Relaxed point defects in Ca3Nb4O12F2 (C2/c)

Each is one defect in a periodic cell, named by the atoms that it adds and removes. Nearby atoms may have rearranged, and its site needn't be the most stable one. Unless it was free, the lattice is the bulk crystal's, which may come from another functional.

F in place of one O atom (Ca54F37Nb72O215, charge +1), loosely relaxed in r2SCAN:
378
Lattice="0.0118 0 -15.7232 0 17.154 0 17.7481 8.577 0.0796" pbc="T T T"
O 6.053 6.104 -15.65
F 8.954 8.564 -15.659
O 6.046 11.842 -15.652
F 8.952 14.281 -15.658
F 8.952 20.011 -15.66
O 1.49 3.229 -15.628
O 1.473 8.953 -15.624
O 1.463 14.675 -15.622
O 6.058 17.552 -15.638
O 16.438 8.076 -15.187
O 11.523 10.912 -15.168
O 16.433 13.797 -15.185
O 11.515 16.631 -15.165
O 16.428 19.512 -15.189
O 11.519 22.349 -15.167
O 3.883 4.929 -15.056
O 3.682 2.078 -15.03
O 3.667 7.807 -15.049
O 3.89 10.663 -15.049
O 3.662 13.548 -15.048
O 3.919 16.411 -14.983
Nb 12.715 9.666 -14.627
Nb 15.287 12.521 -14.626
Nb 12.709 15.384 -14.626
Nb 15.281 18.237 -14.627
Nb 12.707 21.1 -14.626
Nb 15.289 23.955 -14.627
Ca 7.594 4.256 -14.424
Ca 10.208 7.076 -14.357
Ca 7.58 9.923 -14.389
Ca 10.203 12.779 -14.359
Ca 7.596 15.637 -14.379
Ca 10.207 18.507 -14.355
Ca 17.748 9.883 -14.341
Ca 17.753 15.607 -14.337
Ca 17.74 21.304 -14.336
Nb 4.89 18.033 -14.188
Nb 2.485 3.954 -14.113
Nb 5.061 6.803 -14.123
Nb 2.486 9.664 -14.122
Nb 5.067 12.528 -14.123
Nb 2.441 15.319 -14.093
O 13.887 7.795 -13.7
O 14.117 10.667 -13.702
O 13.884 13.515 -13.7
O 14.11 16.387 -13.701
O 13.878 19.234 -13.7
O 14.111 22.101 -13.702
O 1.335 5.22 -13.555
O 6.255 8.042 -13.576
O 1.342 10.938 -13.557
O 6.252 13.778 -13.577
O 1.341 16.637 -13.563
F 6.242 19.426 -13.601
F 8.818 5.708 -13.095
O 11.728 8.973 -13.1
F 8.82 11.418 -13.088
O 16.309 11.81 -13.129
O 11.726 14.691 -13.098
F 8.819 17.141 -13.083
O 16.303 17.531 -13.128
F 8.881 20.034 -13.053
O 11.707 20.402 -13.106
O 16.308 23.243 -13.128
O 1.47 2.474 -13.012
O 6.037 5.292 -13.049
O 1.47 8.199 -13.005
F 8.952 8.596 -13.039
O 6.042 11.042 -13.032
O 1.462 13.913 -12.993
F 8.954 14.312 -13.036
O 6.053 16.774 -13.01
O 16.436 9.077 -12.566
O 16.43 14.797 -12.567
O 16.429 20.51 -12.563
O 11.518 6.24 -12.549
O 11.52 11.959 -12.55
O 11.513 17.677 -12.547
O 3.66 3.622 -12.433
O 3.891 6.491 -12.43
O 3.662 9.345 -12.429
O 3.885 12.222 -12.429
O 3.671 15.063 -12.429
O 3.878 17.925 -12.441
Nb 12.71 7.486 -12.007
Nb 15.286 10.351 -12.006
Nb 12.71 13.205 -12.006
Nb 15.282 16.071 -12.006
Nb 12.707 18.922 -12.006
Nb 15.282 21.786 -12.005
Ca 7.582 7.234 -11.766
Ca 7.584 12.94 -11.769
Ca 7.578 18.639 -11.759
Ca 10.201 10.089 -11.738
Ca 17.74 12.996 -11.709
Ca 10.206 15.802 -11.731
Ca 17.752 18.7 -11.713
Ca 10.191 21.521 -11.743
Ca 17.735 24.421 -11.7
Nb 2.462 1.79 -11.49
Nb 5.06 4.629 -11.504
Nb 2.483 7.491 -11.503
Nb 5.061 10.344 -11.5
Nb 2.499 13.2 -11.474
Nb 5.063 16.047 -11.473
O 13.884 9.357 -11.081
O 14.112 12.203 -11.083
O 13.881 15.075 -11.08
O 14.107 17.923 -11.082
O 13.878 20.793 -11.084
O 14.11 23.638 -11.082
O 6.252 3.364 -11
O 6.254 9.1 -10.96
O 1.342 6.214 -10.941
O 1.345 11.929 -10.932
O 6.258 14.805 -10.946
O 1.332 17.655 -10.947
F 8.817 5.728 -10.475
O 11.725 8.178 -10.479
O 16.306 11.063 -10.508
F 8.82 11.449 -10.468
O 11.724 13.898 -10.478
O 16.303 16.781 -10.508
F 8.815 17.162 -10.465
O 11.721 19.615 -10.48
O 16.305 22.499 -10.508
O 1.463 3.235 -10.385
O 6.045 6.104 -10.416
F 8.953 8.558 -10.42
O 1.469 8.95 -10.383
O 6.045 11.832 -10.41
F 8.95 14.274 -10.418
O 1.472 14.67 -10.384
O 6.04 17.542 -10.407
F 8.947 19.979 -10.434
O 16.424 8.078 -9.942
O 11.518 10.911 -9.93
O 16.426 13.799 -9.943
O 11.517 16.629 -9.928
O 16.428 19.514 -9.947
O 11.51 22.345 -9.934
O 3.659 2.084 -9.815
O 3.887 4.928 -9.809
O 3.663 7.804 -9.811
O 3.886 10.655 -9.809
O 3.662 13.523 -9.798
O 3.888 16.365 -9.804
Nb 12.707 9.665 -9.386
Nb 15.281 12.521 -9.385
Nb 12.709 15.383 -9.385
Nb 15.283 18.239 -9.385
Nb 12.703 21.101 -9.387
Nb 15.278 23.954 -9.383
Ca 7.575 4.2 -9.164
Ca 10.195 7.061 -9.118
Ca 7.581 9.92 -9.149
Ca 17.741 9.883 -9.088
Ca 10.199 12.778 -9.116
Ca 7.585 15.632 -9.135
Ca 17.752 15.604 -9.095
Ca 10.2 18.497 -9.114
Ca 17.746 21.317 -9.088
Nb 2.486 3.944 -8.874
Nb 5.059 6.804 -8.883
Nb 2.482 9.659 -8.88
Nb 5.068 12.515 -8.873
Nb 2.478 15.374 -8.872
Nb 5.055 18.24 -8.875
O 13.877 7.796 -8.459
O 14.11 10.667 -8.463
O 13.879 13.514 -8.46
O 14.11 16.386 -8.462
O 13.877 19.233 -8.462
O 14.107 22.103 -8.463
O 1.339 5.218 -8.32
O 6.251 8.048 -8.341
O 1.339 10.935 -8.319
O 6.252 13.767 -8.332
O 1.335 16.654 -8.323
O 6.247 19.488 -8.347
F 8.812 5.696 -7.854
O 11.723 8.975 -7.857
O 16.303 11.811 -7.888
O 11.723 14.693 -7.857
O 16.302 17.531 -7.887
O 11.72 20.41 -7.859
O 16.301 23.246 -7.887
O 1.464 2.48 -7.767
O 6.044 5.313 -7.797
O 1.465 8.197 -7.762
F 8.95 8.591 -7.799
O 6.044 11.031 -7.787
F 8.817 11.417 -7.847
O 1.465 13.916 -7.759
F 8.953 14.309 -7.794
O 6.041 16.755 -7.786
F 8.817 17.136 -7.846
F 8.945 20.03 -7.807
O 11.513 6.242 -7.31
O 16.426 9.077 -7.322
O 11.516 11.959 -7.307
O 16.428 14.796 -7.326
O 11.516 17.677 -7.307
O 16.426 20.511 -7.324
O 3.655 3.627 -7.184
O 3.889 6.497 -7.189
O 3.658 9.343 -7.186
O 3.887 12.215 -7.183
O 3.655 15.066 -7.179
O 3.885 17.936 -7.184
Nb 12.703 7.488 -6.764
Nb 15.278 10.353 -6.766
Nb 12.706 13.206 -6.764
Nb 15.281 16.07 -6.766
Nb 12.707 18.924 -6.766
Nb 15.279 21.787 -6.766
Ca 7.577 7.23 -6.531
Ca 10.194 10.089 -6.496
Ca 7.58 12.944 -6.528
Ca 17.744 12.992 -6.473
Ca 10.199 15.808 -6.495
Ca 7.577 18.669 -6.532
Ca 17.75 18.705 -6.472
Ca 10.193 21.526 -6.501
Ca 17.744 24.423 -6.474
Nb 2.476 1.775 -6.263
Nb 5.063 4.631 -6.265
Nb 2.481 7.491 -6.261
Nb 5.057 10.342 -6.257
Nb 2.484 13.207 -6.257
Nb 5.058 16.066 -6.255
O 13.879 9.358 -5.838
O 14.106 12.205 -5.84
O 13.879 15.077 -5.838
O 14.106 17.923 -5.84
O 13.878 20.793 -5.84
O 14.105 23.639 -5.841
O 6.247 3.38 -5.717
O 1.339 6.214 -5.698
O 6.248 9.097 -5.714
O 1.337 11.936 -5.695
O 6.251 14.822 -5.715
O 1.336 17.651 -5.701
O 16.299 11.065 -5.269
O 16.3 16.782 -5.267
O 16.3 22.496 -5.267
F 8.816 5.734 -5.229
O 6.042 6.113 -5.168
O 11.72 8.181 -5.236
F 8.946 8.559 -5.178
F 8.816 11.451 -5.224
O 6.043 11.833 -5.17
O 11.721 13.898 -5.236
F 8.951 14.274 -5.179
F 8.814 17.171 -5.227
O 6.039 17.559 -5.165
O 11.72 19.616 -5.239
F 8.946 19.995 -5.181
O 1.463 3.238 -5.145
O 1.465 8.952 -5.141
O 1.46 14.673 -5.141
O 16.425 8.075 -4.706
O 11.513 10.912 -4.687
O 16.425 13.799 -4.704
O 11.511 16.63 -4.686
O 16.426 19.515 -4.703
O 11.511 22.348 -4.689
O 3.652 2.093 -4.562
O 3.882 4.941 -4.571
O 3.658 7.807 -4.565
O 3.885 10.656 -4.563
O 3.654 13.528 -4.559
O 3.887 16.374 -4.554
Nb 12.705 9.667 -4.145
Nb 15.279 12.523 -4.145
Nb 12.704 15.384 -4.144
Nb 15.28 18.239 -4.145
Nb 12.703 21.102 -4.148
Nb 15.278 23.953 -4.146
Ca 7.576 4.208 -3.915
Ca 10.192 7.064 -3.877
Ca 7.575 9.922 -3.908
Ca 17.734 9.878 -3.865
Ca 10.196 12.779 -3.876
Ca 7.588 15.635 -3.917
Ca 17.747 15.604 -3.854
Ca 10.195 18.499 -3.879
Ca 17.747 21.318 -3.85
Nb 2.48 3.955 -3.652
Nb 5.055 6.807 -3.639
Nb 2.478 9.662 -3.64
Nb 5.062 12.524 -3.643
Nb 2.473 15.381 -3.645
Nb 5.05 18.255 -3.645
O 13.878 7.798 -3.219
O 14.108 10.669 -3.22
O 13.876 13.516 -3.218
O 14.105 16.387 -3.22
O 13.875 19.233 -3.219
O 14.105 22.103 -3.221
O 1.332 5.219 -3.077
O 6.246 8.051 -3.094
O 1.336 10.939 -3.075
O 6.243 13.777 -3.092
O 1.338 16.66 -3.077
O 6.245 19.49 -3.089
F 8.811 5.701 -2.607
F 8.947 8.595 -2.558
O 11.721 8.977 -2.615
F 8.814 11.419 -2.606
O 16.3 11.814 -2.646
F 8.947 14.312 -2.557
O 11.719 14.694 -2.614
O 6.05 16.748 -2.558
F 8.809 17.14 -2.603
O 16.297 17.53 -2.645
F 8.946 20.033 -2.559
O 11.718 20.411 -2.619
O 16.299 23.246 -2.646
O 1.446 2.476 -2.537
O 6.039 5.31 -2.547
O 1.461 8.199 -2.521
O 6.039 11.039 -2.547
O 1.467 13.922 -2.515
O 11.515 6.244 -2.071
O 16.427 9.08 -2.084
O 11.513 11.96 -2.067
O 16.423 14.796 -2.084
O 11.508 17.679 -2.068
O 16.423 20.513 -2.083
O 3.644 3.623 -1.947
O 3.884 6.494 -1.944
O 3.654 9.346 -1.944
O 3.882 12.218 -1.947
O 3.654 15.076 -1.928
O 3.901 17.94 -1.922
Nb 12.706 7.49 -1.526
Nb 15.278 10.355 -1.525
Nb 12.703 13.207 -1.524
Nb 15.274 16.07 -1.525
Nb 12.701 18.925 -1.527
Nb 15.275 21.787 -1.525
Ca 7.571 7.238 -1.29
Ca 10.192 10.09 -1.254
Ca 7.576 12.944 -1.291
Ca 10.193 15.81 -1.254
Ca 7.585 18.681 -1.288
Ca 10.202 21.533 -1.263
Ca 17.741 12.995 -1.228
Ca 17.745 18.704 -1.232
Ca 17.739 24.429 -1.238
Nb 2.458 1.792 -1.055
Nb 5.071 16.064 -1.06
Nb 5.056 4.624 -1.023
Nb 2.476 7.491 -1.021
Nb 5.053 10.347 -1.02
Nb 2.483 13.201 -1.023
O 13.879 9.359 -0.597
O 14.104 12.205 -0.599
O 13.873 15.077 -0.596
O 14.098 17.922 -0.599
O 13.871 20.795 -0.597
O 14.104 23.641 -0.598
O 1.335 6.215 -0.454
O 6.243 9.102 -0.472
O 1.333 11.936 -0.453
O 6.249 14.831 -0.477
O 1.352 17.656 -0.456
O 6.23 3.372 -0.446
F 8.823 5.749 0.007
O 11.72 8.182 0.002
O 16.301 11.065 -0.027
F 8.81 11.454 0.015
O 11.715 13.899 0.004
O 16.293 16.781 -0.025
F 8.804 17.18 0.019
O 11.712 19.618 0
O 16.297 22.496 -0.026
